Relaxed structures from a DFT study of the aqueous equilibrium [Fe(H2O)6]³⁺ + SO3²⁻ ⇌ [Fe(SO3)(H2O)5]⁺ + H2O; ligand, in any protonation state: sulfite

They can include metastable forms and fragments. Learned potentials proposed many of the starting structures.

A dissolved species (1 Fe, 10 H, 8 O and 1 S atoms, charge +1, sextet), relaxed in B3LYP-D4 in a continuum of water:
20
pbc="F F F"
Fe 0.153 -0.321 0.017
O -1.376 0.773 -0.977
S -2.18 1.987 -0.59
O -1.391 2.91 0.263
O -2.811 2.619 -1.757
O 1.707 -1.521 0.873
O 0.701 1.379 1.196
O -0.414 -1.998 -1.183
O 1.524 0.316 -1.529
O -1.175 -0.931 1.597
H 1.954 -1.362 1.798
H 2.543 -1.613 0.387
H 1.595 1.727 1.042
H 0.082 2.119 1.001
H -0.312 -2.879 -0.787
H -1.312 -1.978 -1.553
H 2.465 0.38 -1.297
H 1.308 1.152 -1.972
H -2.119 -1.022 1.386
H -0.941 -1.736 2.086

A dissolved species (1 Fe, 10 H, 8 O and 1 S atoms, charge +1, sextet), relaxed in B3LYP-D4 in a continuum of water:
20
pbc="F F F"
Fe 0.233 0.249 -0.701
O -0.78 -1.303 2.501
S -1.092 0.367 2.349
O -2.43 0.308 1.714
O -0.065 0.752 1.291
O 0.258 2.324 -1.047
O 0.593 -0.19 -2.443
O 2.276 0.315 -0.142
O -1.851 0.291 -0.916
O 0.162 -1.766 -0.053
H -0.041 -1.438 3.127
H 0.91 2.637 -1.697
H 0.368 2.884 -0.259
H 1.2 -0.908 -2.686
H 2.455 0.199 0.807
H 2.858 -0.31 -0.607
H -2.216 -0.437 -1.448
H -2.291 0.25 -0.028
H -0.346 -2.369 -0.62
H -0.202 -1.856 0.859

A dissolved species (1 Fe, 10 H, 8 O and 1 S atoms, charge +1, sextet), relaxed in B3LYP-D4 in a continuum of water:
20
pbc="F F F"
Fe -0.132 0.298 -0.132
O 1.672 -0.813 0.059
S 1.953 -2.28 0.259
O 0.88 -2.935 1.048
O 3.313 -2.512 0.764
O 0.326 1.267 1.741
O -1.851 1.56 -0.341
O 1.008 1.782 -1.172
O -0.636 -0.69 -1.975
O -1.25 -1.198 0.915
H -0.416 1.571 2.288
H 0.913 0.781 2.343
H -2.727 1.144 -0.386
H -1.948 2.319 0.256
H 1.828 1.481 -1.598
H 0.543 2.312 -1.839
H 0.091 -0.967 -2.556
H -1.273 -0.239 -2.553
H -0.656 -1.956 1.118
H -1.637 -0.923 1.762

A dissolved species (1 Fe, 8 H, 7 O and 1 S atoms, charge +1, sextet), relaxed in B3LYP-D4 in a continuum of water:
17
pbc="F F F"
Fe -0.085 0.008 0.047
O 0.118 -1.449 -1.703
S -1.164 -1.012 -2.351
O -1.645 0.154 -1.527
O -1.086 -0.755 -3.79
O 1.626 -0.75 0.987
O 1.135 1.395 -1.026
O -1.286 -1.313 1.196
O -0.824 1.63 1.146
H 2.406 -0.176 1.065
H 1.522 -1.196 1.844
H 1.669 1.082 -1.774
H 1.712 1.984 -0.514
H -1.229 -1.253 2.164
H -1.291 -2.263 0.99
H -1.293 1.486 1.984
H -0.285 2.429 1.262

A dissolved species (1 Fe, 8 H, 7 O and 1 S atoms, charge +1, sextet), relaxed in B3LYP-D4 in a continuum of water:
17
pbc="F F F"
Fe -0.051 -0.229 -0.255
O -1.066 0.986 1.086
S -0.626 1.852 2.243
O 0.762 2.332 2.076
O -1.621 2.884 2.547
O 1.862 0.336 0.474
O 0.205 -2.162 0.441
O 0.512 0.478 -2.115
O -1.938 -0.808 -1.044
H 1.456 0.571 -2.329
H 2.405 -0.342 0.908
H -2.507 -0.128 -1.442
H 1.072 -2.52 0.692
H 0.07 0.15 -2.916
H -0.347 -2.911 0.165
H -1.991 -1.578 -1.633
H 1.803 1.089 1.1

A dissolved species (1 Fe, 10 H, 8 O and 1 S atoms, charge +1, sextet), relaxed in B3LYP-D4 in a continuum of water:
20
pbc="F F F"
Fe -0.044 0.289 0.059
O 2.413 -2.112 0.025
S 2.887 -0.806 -0.566
O 1.82 0.274 0.094
O 2.5 -0.766 -2.025
O -0.146 -1.756 0.44
O -0.301 2.329 -0.341
O -0.212 0.795 2.077
O -2.169 0.156 -0.013
O -0.022 -0.066 -1.973
H -0.777 2.553 -1.16
H 0.495 0.48 2.666
H -2.679 0.947 0.232
H 0.802 -2.089 0.353
H -0.665 -0.709 -2.316
H -0.456 -1.998 1.329
H 0.901 -0.397 -2.205
H -1.054 0.603 2.523
H -2.593 -0.594 0.437
H -0.699 2.867 0.365

A dissolved species (1 Fe, 8 H, 7 O and 1 S atoms, charge +1, sextet), relaxed in B3LYP-D4 in a continuum of water:
17
pbc="F F F"
Fe 0.093 0.074 -0.144
O 1.013 1.26 -1.388
S 0.485 0.576 -2.753
O -0.425 -0.484 -1.979
O -0.408 1.546 -3.412
O 1.786 -1.149 0.045
O -1.023 -1.527 0.63
O 0.606 0.818 1.729
O -1.568 1.339 0.113
H 2.65 -0.705 -0.007
H -2.101 1.498 -0.685
H -0.045 1.26 2.3
H -1.066 -2.334 0.087
H 1.829 -1.742 0.816
H -0.832 -1.818 1.538
H 1.205 0.316 2.307
H -2.198 1.071 0.805

A dissolved species (1 Fe, 10 H, 8 O and 1 S atoms, charge +1, sextet), relaxed in B3LYP-D4 in a continuum of water:
20
pbc="F F F"
Fe 0.014 0.378 -0.525
O 1.558 -0.852 -0.402
S 1.742 -2.335 -0.036
O 3.18 -2.624 -0.051
O 1.357 -2.143 1.617
O -1.7 1.643 -0.21
O 0.112 0.707 -2.334
O -1.371 -1.21 -0.671
O 1.18 2.037 0.047
O -0.195 0.1 1.599
H 0.241 -0.74 1.87
H 1.155 2.808 -0.545
H -1.992 -1.325 0.068
H -0.517 1.325 -2.74
H -2.456 1.451 -0.791
H -1.901 -1.246 -1.485
H 1.029 2.375 0.946
H 1.179 -3.017 2.015
H -1.1 0.077 1.951
H -1.515 2.591 -0.323

A dissolved species (1 Fe, 8 H, 7 O and 1 S atoms, charge +1, sextet), relaxed in B3LYP-D4 in a continuum of water:
17
pbc="F F F"
Fe 0.189 0.066 -0.088
O 1.045 1.257 -1.366
S 0.594 0.481 -2.711
O -0.24 -0.617 -1.902
O -0.364 1.349 -3.417
O 1.91 -1.067 0.306
O -0.856 -1.556 0.752
O 0.635 0.91 1.762
O -1.528 1.276 0.086
H 2.696 -0.922 -0.248
H -2.015 1.464 -0.735
H -0.037 1.387 2.277
H -1.284 -1.408 1.613
H 1.789 -2.03 0.37
H -1.525 -1.971 0.182
H 1.182 0.41 2.391
H -2.193 0.974 0.729

A dissolved species with 12 outer waters (1 Fe, 34 H, 20 O and 1 S atoms, charge +1, sextet), relaxed in B3LYP-D4 in a continuum of water:
56
pbc="F F F"
Fe -0.033 -0.085 0.326
O 1.405 -1.695 0.32
S 1.339 -3.095 0.852
O 0.542 -3.2 2.093
O 2.688 -3.694 0.946
O 0.774 0.559 2.176
O -1.48 1.531 0.228
O 1.463 1.149 -0.704
O -0.718 -0.695 -1.606
O -1.425 -1.276 1.488
H 0.258 1.291 2.579
H 1.733 0.831 2.164
H -2.427 1.25 0.17
H -1.351 2.261 -0.425
H 2.382 0.778 -0.71
H 1.195 1.296 -1.638
H -0.311 -1.521 -1.991
H -0.571 0.029 -2.26
H -0.955 -1.975 1.983
H -1.997 -0.768 2.13
O 3.396 1.13 2.102
H 3.686 0.839 1.204
H 3.572 2.083 2.126
O -1.798 -4.346 -1.206
H -2.37 -3.566 -1.019
H -2.355 -4.956 -1.712
O -3.058 -1.899 -0.636
H -2.576 -1.851 0.222
H -2.428 -1.432 -1.225
O -3.078 0.244 2.943
H -3.589 0.443 2.13
H -2.524 1.041 3.083
O -4.028 0.56 0.307
H -4.797 0.973 -0.114
H -3.916 -0.321 -0.118
O 0.016 1.542 -3.011
H 0.242 1.721 -3.936
H -0.356 2.377 -2.64
O 1.247 3.695 0.326
H 1.409 2.761 0.05
H 0.862 3.624 1.213
O -0.842 3.595 -1.436
H -1.402 4.378 -1.541
H -0.1 3.849 -0.832
O 4.684 -2.362 -0.559
H 4.651 -2.718 -1.46
H 4.012 -2.875 -0.062
O -1.201 2.357 2.818
H -1.236 3.298 3.044
H -1.357 2.294 1.846
O 0.203 -3.03 -2.534
H -0.499 -3.597 -2.126
H 0.084 -3.13 -3.491
O 3.998 0.261 -0.449
H 4.693 0.75 -0.914
H 4.246 -0.7 -0.517

A dissolved species with 12 outer waters (1 Fe, 34 H, 20 O and 1 S atoms, charge +1, sextet), relaxed in B3LYP-D4 in a continuum of water:
56
pbc="F F F"
Fe 0.121 -0.213 -0.28
O 3.238 -1.786 0.238
S 3.358 -0.44 -0.463
O 1.979 0.296 -0.043
O 3.185 -0.688 -1.949
O 0.575 -2.154 0.352
O -0.495 1.676 -0.86
O -0.427 0.392 1.582
O -1.799 -0.983 -0.647
O 0.536 -0.715 -2.194
H -0.254 1.929 -1.799
H 0.058 0.041 2.378
H -2.445 -0.247 -0.803
H 1.566 -2.22 0.396
H -0.062 -1.208 -2.833
H 0.215 -2.445 1.233
H 1.497 -0.876 -2.361
H -1.396 0.472 1.797
H -2.178 -1.503 0.111
H -0.179 2.418 -0.257
O -3.27 1.315 -0.728
H -3.412 1.185 0.233
H -2.37 1.701 -0.775
O -2.83 -2.175 1.542
H -3.463 -2.907 1.498
H -2.055 -2.499 2.064
O 3.319 -1.57 2.989
H 3.351 -1.646 2.005
H 4.08 -1.019 3.227
O 2.656 1.403 -3.719
H 2.922 0.72 -3.061
H 3.295 2.124 -3.608
O 0.891 -0.645 3.646
H 1.829 -0.921 3.448
H 0.899 -0.224 4.518
O -3.078 0.505 1.977
H -3.198 -0.474 1.951
H -3.443 0.802 2.824
O 0.385 3.604 0.717
H -0.304 3.914 1.325
H 1.049 3.142 1.288
O 2.269 2.1 2.029
H 2.201 1.413 1.326
H 1.882 1.677 2.811
O -0.474 -2.804 2.746
H -0.037 -2.092 3.273
H -0.245 -3.645 3.169
O 0.089 2.226 -3.38
H 0.06 3.163 -3.629
H 1.028 1.932 -3.529
O -1.166 -1.715 -3.914
H -1.688 -0.871 -3.914
H -1.756 -2.383 -3.533
O -2.292 0.768 -3.791
H -2.752 0.859 -2.941
H -1.465 1.288 -3.683
